Relaxed structures from a DFT study of Fe on Ga's site at the As core of the 90° Shockley partial in GaAs (F-43m)

They can include metastable forms and reference structures, such as a clean host or a free molecule. Learned potentials proposed many of the starting structures, and made any amorphous part.

The defect in the dipole's cell (As288FeGa287, net moment 3 μB), relaxed in r2SCAN:
576
Lattice="19.6274 -19.6999 0.0151 21.968 19.6999 -0.0305 0 0 16.0337" pbc="T T T"
Ga 22.721 -15.992 0.008
As 22.623 -13.537 0.006
Ga 18.001 -12.707 0.008
As 10.983 -10.245 0.016
As 17.97 -10.246 0.006
Ga 20.288 -9.432 0.005
As 20.323 -6.973 0.005
As 27.202 -6.991 0.001
Ga 22.64 -6.151 0.003
Ga 29.506 -6.195 0.021
Ga 8.597 -6.12 0.014
Ga 15.703 -6.138 0
As 36.217 -3.788 -0.008
As 8.505 -3.66 0.015
As 22.759 -3.693 0.001
As 29.561 -3.746 0.021
Ga 3.809 -2.869 0.011
Ga 18.188 -2.868 0.002
Ga 25.08 -2.864 -0.003
As 18.528 -0.423 0.001
Ga 1.105 0.419 0.014
As 35.445 2.839 0.005
As 21.148 2.871 -0.003
As 14.357 3.002 -0.006
Ga 23.485 3.703 -0.004
Ga 37.752 3.714 -0.018
Ga 16.645 3.753 -0.001
As 30.608 6.113 0.02
As 16.712 6.188 0.007
As 23.589 6.16 -0.002
Ga 19.008 6.992 -0.001
Ga 25.923 6.968 0.003
Ga 32.943 6.965 -0.004
As 12.133 9.414 -0.009
As 19.025 9.439 0.003
As 25.952 9.433 -0.003
Ga 14.428 10.215 0.029
Ga 21.323 10.264 -0.006
Ga 28.277 10.257 0.008
As 21.28 12.72 -0.01
As 28.248 12.725 -0.009
Ga 16.682 13.472 -0.008
Ga 23.583 13.541 -0.014
As 23.472 15.998 -0.024
Ga 18.839 16.802 -0.02
As 3.454 -0.416 0.068
Ga 7.9 0.414 0.063
Ga 30.622 3.625 0.098
As 14.398 12.652 0.074
Ga 31.864 -2.966 0.215
Ga 13.894 0.619 0.257
As 32.355 -0.576 0.753
Ga 11.633 0.615 1.318
As 34.69 -0.608 1.724
Ga 12.177 -6.054 1.944
As 12.237 -3.569 1.856
Ga 24.333 0.42 1.934
As 10.969 2.934 1.899
Ga 8.703 7.015 1.948
As 16.98 -16.814 2.007
Ga 19.282 -15.984 2.012
As 19.169 -13.532 2.01
As 26.045 -13.503 1.989
Ga 14.48 -12.727 2.012
Ga 21.472 -12.713 2.008
As 21.437 -10.26 2.006
As 28.307 -10.256 1.992
As 14.473 -10.247 2.007
Ga 30.615 -9.5 2.005
Ga 9.818 -9.391 2.027
Ga 16.805 -9.425 2.013
Ga 23.738 -9.434 2.007
As 30.603 -7.075 2.013
As 16.842 -6.958 2.018
As 23.764 -6.986 2.006
As 9.828 -6.898 2.014
Ga 26.069 -6.18 2.002
Ga 19.179 -6.149 2.012
As 5.023 -3.672 2.023
As 19.304 -3.689 2.017
As 26.155 -3.732 1.998
Ga 35.081 -3.02 2.007
Ga 21.643 -2.857 2.003
Ga 28.448 -2.924 2.015
Ga 14.678 -2.814 1.981
As 28.886 -0.521 1.956
As 21.971 -0.41 1.985
Ga 17.494 0.421 2.027
Ga 39.266 0.432 1.968
As 4.237 2.874 1.998
As 17.719 2.875 2.005
As 24.65 2.868 1.987
Ga 34.14 3.612 2.003
Ga 20.028 3.701 2.003
Ga 27.035 3.654 1.996
Ga 6.49 3.759 1.961
Ga 13.214 3.824 1.974
As 27.099 6.129 1.999
As 34.122 6.105 1.989
As 13.271 6.24 2.004
As 20.132 6.155 2.003
Ga 29.448 6.937 2.036
Ga 15.577 6.989 2.011
Ga 22.443 6.985 2.002
As 15.581 9.423 2.027
As 22.475 9.444 2
As 29.466 9.429 2.011
Ga 17.871 10.244 2.008
Ga 24.791 10.267 2
As 17.829 12.691 2.006
As 24.761 12.729 1.994
Ga 20.114 13.526 1.995
Ga 27.079 13.565 1.998
As 20 15.98 1.982
Ga 22.281 16.816 1.978
As 21.96 19.274 1.98
Ga 32.881 -6.274 2.117
Ga 7.343 -2.8 2.061
As 15.195 -0.4 2.063
Ga 4.64 0.428 2.06
As 31.778 2.763 2.096
As 32.827 -3.845 2.248
As 7.027 -0.345 2.2
Fe 31.061 0.451 2.558
As 11.757 -0.364 3.652
Ga 11.179 -2.758 3.915
As 38.063 -0.425 3.91
Ga 27.69 0.365 3.883
Ga 35.662 0.415 3.853
Ga 9.859 3.808 3.93
As 9.847 6.236 3.945
As 20.438 -16.823 4.014
Ga 22.727 -15.99 4.017
As 15.677 -13.54 4.011
As 22.617 -13.542 4.013
Ga 17.997 -12.717 4.013
Ga 24.907 -12.718 4.008
As 10.983 -10.258 4.024
As 17.971 -10.257 4.012
As 24.865 -10.274 4.009
Ga 27.16 -9.475 4
Ga 13.305 -9.386 4.003
Ga 20.289 -9.44 4.011
As 20.326 -6.982 4.01
As 27.158 -7.044 4.008
As 13.324 -6.896 3.983
Ga 29.466 -6.321 4.017
Ga 22.64 -6.153 4.008
Ga 15.68 -6.109 4.02
Ga 8.672 -6.01 4.025
As 29.446 -3.913 4.006
As 36.227 -3.762 4.025
As 22.757 -3.699 4.005
As 15.776 -3.642 4.03
As 8.695 -3.499 4.028
Ga 3.783 -2.881 4.016
Ga 25.074 -2.876 3.998
Ga 18.159 -2.849 4.017
As 3.446 -0.425 4.015
As 25.364 -0.427 3.967
Ga 1.123 0.423 3.992
Ga 20.871 0.422 4.019
As 28.18 2.804 4.014
As 14.29 2.878 3.961
As 21.16 2.872 4.002
As 35.412 2.864 3.981
As 7.575 2.996 3.988
Ga 16.588 3.691 4.004
Ga 23.499 3.698 3.993
Ga 37.745 3.698 3.974
As 16.685 6.144 4.013
As 23.603 6.161 3.999
Ga 32.944 6.946 4
Ga 12.139 7.022 4.006
Ga 18.986 6.964 4.006
Ga 25.937 6.979 3.998
As 12.129 9.447 4.012
As 19.013 9.416 4.007
As 25.973 9.452 3.999
Ga 14.438 10.204 4.037
Ga 21.311 10.251 4.004
Ga 28.304 10.295 4.006
As 21.271 12.707 3.998
As 28.306 12.782 3.996
Ga 16.683 13.49 4.017
Ga 23.573 13.53 3.994
As 23.454 15.986 3.984
Ga 18.841 16.825 3.977
As 18.515 -0.405 4.07
Ga 14.058 0.411 4.054
Ga 30.615 3.582 4.088
As 30.608 6.085 4.062
As 14.417 12.631 4.075
Ga 31.643 -2.999 4.261
Ga 8.06 0.609 4.274
As 31.115 -0.606 4.771
Ga 10.315 0.607 5.339
As 28.83 -0.631 5.799
As 34.768 -0.477 5.919
Ga 39.241 0.42 5.92
As 10.944 2.927 5.911
As 16.958 -16.823 6.011
Ga 19.268 -15.995 6.017
As 19.16 -13.54 6.02
As 26.044 -13.502 6.025
Ga 14.505 -12.704 6.015
Ga 21.466 -12.722 6.019
As 21.43 -10.267 6.018
As 28.309 -10.258 6.004
As 14.484 -10.234 6.004
Ga 30.611 -9.479 6.033
Ga 9.818 -9.397 6.027
Ga 16.814 -9.424 6.013
Ga 23.731 -9.444 6.011
As 30.603 -7.053 6.041
As 16.852 -6.963 6.01
As 23.752 -6.996 6.015
As 9.827 -6.903 6.027
Ga 19.186 -6.151 6.013
Ga 26.056 -6.204 6.013
Ga 12.173 -6.056 6.007
As 26.117 -3.762 6.016
As 4.999 -3.701 6.012
As 19.312 -3.695 6.01
As 12.226 -3.566 6.004
Ga 28.414 -3.028 5.997
Ga 21.65 -2.864 6.01
Ga 35.07 -2.938 6.014
Ga 7.308 -2.822 6.012
As 21.985 -0.418 6.014
Ga 4.475 0.425 6.045
Ga 24.314 0.431 5.988
As 4.233 2.882 6.009
As 17.7 2.868 6.012
As 24.634 2.876 6.003
Ga 13.235 3.723 5.973
Ga 20.022 3.689 6.004
Ga 27.002 3.68 5.986
Ga 34.231 3.681 6.029
Ga 6.498 3.761 6.018
As 20.128 6.148 6.009
As 27.087 6.147 6.008
As 34.154 6.148 6.005
As 13.259 6.168 5.994
Ga 8.708 7.006 5.967
Ga 15.558 6.966 6.018
Ga 22.442 6.974 6.002
Ga 29.431 6.961 6.036
As 15.574 9.406 6.038
As 22.472 9.433 6.005
As 29.46 9.444 6.017
Ga 17.869 10.225 6.011
Ga 24.788 10.252 6.002
As 17.836 12.67 6.008
As 24.752 12.714 5.997
Ga 20.114 13.531 6
Ga 27.068 13.542 5.994
As 20 15.989 5.984
Ga 22.283 16.825 5.986
As 21.972 19.285 5.961
Ga 32.898 -6.283 6.093
Ga 14.638 -2.786 6.056
As 6.764 -0.407 6.095
Ga 17.33 0.425 6.07
As 31.913 2.808 6.144
As 32.859 -3.854 6.169
As 14.933 -0.335 6.197
Ga 32.523 0.406 6.462
As 10.192 -0.392 7.656
Ga 10.819 -2.785 7.915
As 25.491 -0.423 7.947
Ga 27.887 0.402 7.898
Ga 35.923 0.388 7.873
Ga 9.873 3.777 7.929
As 20.432 -16.824 8.022
Ga 22.721 -15.992 8.025
As 15.679 -13.532 8.024
As 22.623 -13.537 8.023
Ga 17.998 -12.71 8.026
Ga 24.905 -12.677 8.017
As 10.98 -10.255 8.035
As 17.968 -10.249 8.023
As 24.878 -10.236 8.017
Ga 13.312 -9.418 8.012
Ga 20.287 -9.433 8.022
Ga 27.183 -9.435 8.008
As 20.322 -6.974 8.023
As 27.201 -6.99 8.018
As 13.352 -6.943 7.99
Ga 22.639 -6.152 8.02
Ga 29.507 -6.2 8.039
Ga 8.596 -6.121 8.031
Ga 15.701 -6.141 8.017
As 36.223 -3.793 8.002
As 8.504 -3.661 8.032
As 15.827 -3.683 8.014
As 22.758 -3.693 8.02
As 29.561 -3.747 8.035
Ga 3.808 -2.869 8.027
Ga 18.188 -2.869 8.019
Ga 25.078 -2.864 8.013
As 18.53 -0.424 8.018
As 38.224 -0.437 7.962
Ga 1.106 0.419 8.029
Ga 20.857 0.423 8
As 28.188 2.845 7.983
As 35.446 2.825 8.015
As 7.628 2.886 8
As 21.149 2.871 8.011
As 14.358 3.002 8.01
Ga 23.486 3.702 8.006
Ga 37.754 3.709 8.001
Ga 16.646 3.754 8.015
As 30.603 6.098 8.041
As 9.841 6.208 7.965
As 16.712 6.188 8.022
As 23.589 6.159 8.012
Ga 12.14 6.983 7.996
Ga 19.009 6.992 8.014
Ga 25.922 6.967 8.013
Ga 32.939 6.952 8.01
As 12.134 9.412 8.006
As 19.024 9.439 8.019
As 25.951 9.431 8.012
Ga 14.431 10.209 8.044
Ga 21.323 10.264 8.009
Ga 28.277 10.255 8.022
As 21.28 12.72 8.005
As 28.247 12.723 8.008
Ga 16.686 13.467 8.007
Ga 23.583 13.541 8.002
As 23.471 15.998 7.991
Ga 18.844 16.799 7.994
As 3.454 -0.416 8.084
Ga 7.9 0.413 8.079
Ga 30.593 3.609 8.088
As 14.402 12.645 8.085
Ga 31.873 -3.017 8.233
Ga 13.894 0.619 8.274
As 32.433 -0.63 8.752
Ga 11.634 0.615 9.332
As 34.728 -0.619 9.759
As 12.236 -3.57 9.873
As 10.97 2.934 9.916
As 16.983 -16.816 10.024
Ga 19.285 -15.983 10.028
As 19.17 -13.531 10.026
As 26.045 -13.504 10.006
Ga 14.469 -12.747 10.029
Ga 21.474 -12.712 10.025
As 14.465 -10.262 10.024
As 21.439 -10.258 10.023
As 28.307 -10.258 10.008
Ga 30.617 -9.507 10.021
Ga 9.817 -9.395 10.043
Ga 16.799 -9.434 10.03
Ga 23.741 -9.431 10.024
As 30.606 -7.082 10.029
As 16.838 -6.965 10.035
As 23.768 -6.98 10.023
As 9.827 -6.9 10.03
Ga 19.175 -6.153 10.029
Ga 26.074 -6.173 10.02
Ga 12.175 -6.056 9.96
As 5.021 -3.673 10.039
As 19.301 -3.692 10.035
As 26.164 -3.718 10.017
Ga 35.104 -3.038 10.026
Ga 21.64 -2.859 10.021
Ga 28.471 -2.934 10.035
Ga 14.677 -2.815 9.997
As 28.784 -0.478 9.971
As 21.965 -0.411 10.004
Ga 17.494 0.421 10.043
Ga 24.322 0.424 9.953
Ga 39.273 0.431 9.983
As 4.237 2.874 10.014
As 17.72 2.875 10.021
As 24.642 2.87 10.005
Ga 34.153 3.567 10.02
Ga 20.029 3.7 10.019
Ga 27.02 3.662 10.013
Ga 6.49 3.758 9.978
Ga 13.215 3.823 9.99
As 27.092 6.134 10.016
As 34.101 6.071 10.007
As 13.272 6.24 10.021
As 20.132 6.155 10.019
Ga 8.703 7.013 9.965
Ga 15.578 6.987 10.028
Ga 22.443 6.984 10.018
As 15.582 9.421 10.044
As 22.474 9.443 10.016
As 29.464 9.428 10.027
Ga 17.873 10.242 10.025
Ga 24.791 10.265 10.016
As 17.831 12.689 10.023
As 24.761 12.728 10.01
Ga 20.116 13.524 10.012
Ga 27.078 13.564 10.014
As 20.003 15.978 9.998
Ga 22.283 16.814 9.994
As 21.965 19.272 9.996
Ga 32.891 -6.301 10.134
Ga 7.342 -2.8 10.077
As 15.195 -0.4 10.079
Ga 4.64 0.427 10.076
As 31.707 2.768 10.149
Ga 29.441 6.937 10.052
As 7.027 -0.345 10.216
As 32.852 -3.873 10.259
Ga 31.031 0.39 10.476
As 11.756 -0.363 11.667
Ga 11.178 -2.758 11.931
As 38.08 -0.429 11.927
Ga 27.65 0.397 11.932
Ga 35.693 0.414 11.895
Ga 9.859 3.807 11.946
As 20.44 -16.823 12.031
Ga 22.728 -15.99 12.034
As 15.676 -13.542 12.029
As 22.618 -13.541 12.029
Ga 17.997 -12.717 12.029
Ga 24.908 -12.718 12.024
As 10.981 -10.263 12.04
As 17.971 -10.258 12.028
As 24.865 -10.274 12.025
Ga 27.16 -9.476 12.017
Ga 13.303 -9.39 12.02
Ga 20.289 -9.439 12.027
As 20.326 -6.982 12.027
As 27.158 -7.045 12.024
As 13.322 -6.899 11.999
Ga 29.468 -6.333 12.032
Ga 22.64 -6.153 12.025
Ga 15.679 -6.111 12.036
Ga 8.671 -6.009 12.04
As 29.457 -3.92 12.023
As 22.758 -3.698 12.022
As 15.774 -3.643 12.047
As 8.694 -3.499 12.044
Ga 3.783 -2.882 12.033
Ga 25.075 -2.876 12.019
Ga 18.157 -2.85 12.035
As 3.447 -0.425 12.032
As 25.345 -0.423 11.993
Ga 1.125 0.423 12.01
Ga 20.867 0.423 12.039
As 28.155 2.823 12.044
As 14.291 2.879 11.978
As 21.159 2.872 12.021
As 35.418 2.857 12.008
As 7.575 2.996 12.005
Ga 16.589 3.691 12.02
Ga 23.497 3.7 12.015
Ga 37.752 3.699 11.99
As 16.685 6.144 12.031
As 9.847 6.235 11.962
As 23.601 6.162 12.018
Ga 32.941 6.941 12.022
Ga 12.139 7.02 12.023
Ga 18.987 6.964 12.023
Ga 25.934 6.979 12.02
As 12.13 9.444 12.029
As 19.013 9.416 12.025
As 25.972 9.452 12.017
Ga 21.312 10.25 12.021
Ga 28.302 10.297 12.022
As 21.271 12.706 12.016
As 28.305 12.784 12.012
Ga 16.687 13.484 12.036
Ga 23.573 13.529 12.011
As 23.454 15.985 12.002
Ga 18.848 16.819 11.996
As 36.234 -3.768 12.051
As 18.513 -0.406 12.088
Ga 14.058 0.411 12.069
As 30.598 6.094 12.085
Ga 14.44 10.198 12.057
As 14.421 12.625 12.099
Ga 30.579 3.604 12.152
Ga 31.667 -3.042 12.263
Ga 8.059 0.609 12.29
As 31.151 -0.639 12.79
Ga 10.315 0.607 13.355
As 28.853 -0.624 13.794
As 34.775 -0.477 13.938
Ga 39.246 0.421 13.944
As 10.944 2.927 13.928
As 16.961 -16.822 14.03
Ga 19.27 -15.994 14.033
As 19.161 -13.539 14.036
As 26.044 -13.502 14.042
Ga 14.506 -12.703 14.033
Ga 21.467 -12.721 14.035
As 21.431 -10.266 14.034
As 28.309 -10.258 14.021
As 14.484 -10.233 14.021
Ga 30.611 -9.481 14.049
Ga 9.818 -9.395 14.043
Ga 16.815 -9.423 14.03
Ga 23.732 -9.442 14.028
As 16.852 -6.962 14.026
As 23.755 -6.993 14.031
As 9.827 -6.902 14.042
Ga 19.186 -6.151 14.03
Ga 26.06 -6.201 14.031
Ga 12.173 -6.055 14.023
As 26.126 -3.757 14.031
As 4.999 -3.7 14.029
As 19.312 -3.695 14.026
As 12.226 -3.565 14.02
Ga 28.429 -3.029 14.013
Ga 21.649 -2.864 14.027
Ga 35.071 -2.938 14.035
Ga 7.308 -2.822 14.029
As 21.981 -0.417 14.034
Ga 24.307 0.434 14.021
As 4.233 2.882 14.026
As 17.7 2.868 14.029
As 24.63 2.878 14.028
Ga 13.235 3.723 13.99
Ga 20.021 3.69 14.023
Ga 26.997 3.681 14.035
Ga 6.498 3.76 14.035
As 20.127 6.148 14.027
As 27.086 6.149 14.032
As 13.259 6.168 14.012
As 34.155 6.151 14.024
Ga 8.709 7.006 13.983
Ga 15.558 6.965 14.037
Ga 22.442 6.974 14.022
As 22.472 9.434 14.023
As 29.457 9.451 14.034
Ga 17.87 10.224 14.03
Ga 24.788 10.253 14.021
As 17.837 12.669 14.029
As 24.752 12.714 14.014
Ga 20.115 13.53 14.019
Ga 27.068 13.543 14.011
As 20.002 15.988 14.007
Ga 22.284 16.824 14.005
As 21.975 19.284 13.979
As 30.604 -7.054 14.059
Ga 32.897 -6.281 14.112
Ga 14.638 -2.785 14.073
As 6.764 -0.407 14.113
Ga 4.475 0.425 14.063
Ga 17.328 0.425 14.087
Ga 34.232 3.684 14.052
Ga 29.426 6.973 14.061
As 15.575 9.405 14.059
As 32.859 -3.851 14.198
As 14.931 -0.335 14.213
As 31.913 2.813 14.163
Ga 32.542 0.418 14.502
As 10.193 -0.391 15.673
Ga 10.82 -2.784 15.932
Ga 35.916 0.398 15.899
Ga 9.873 3.777 15.946
As 20.431 -16.824 16.04
As 15.683 -13.526 16.041
Ga 24.904 -12.677 16.034
As 24.878 -10.236 16.034
Ga 13.315 -9.412 16.029
Ga 27.183 -9.435 16.024
As 13.354 -6.938 16.006
As 15.828 -3.681 16.03
As 25.507 -0.426 15.958
As 38.218 -0.434 15.98
Ga 20.855 0.423 16.02
Ga 27.922 0.383 15.974
As 28.214 2.835 16.009
As 7.628 2.887 16.017
As 9.841 6.208 15.982
Ga 12.14 6.985 16.013
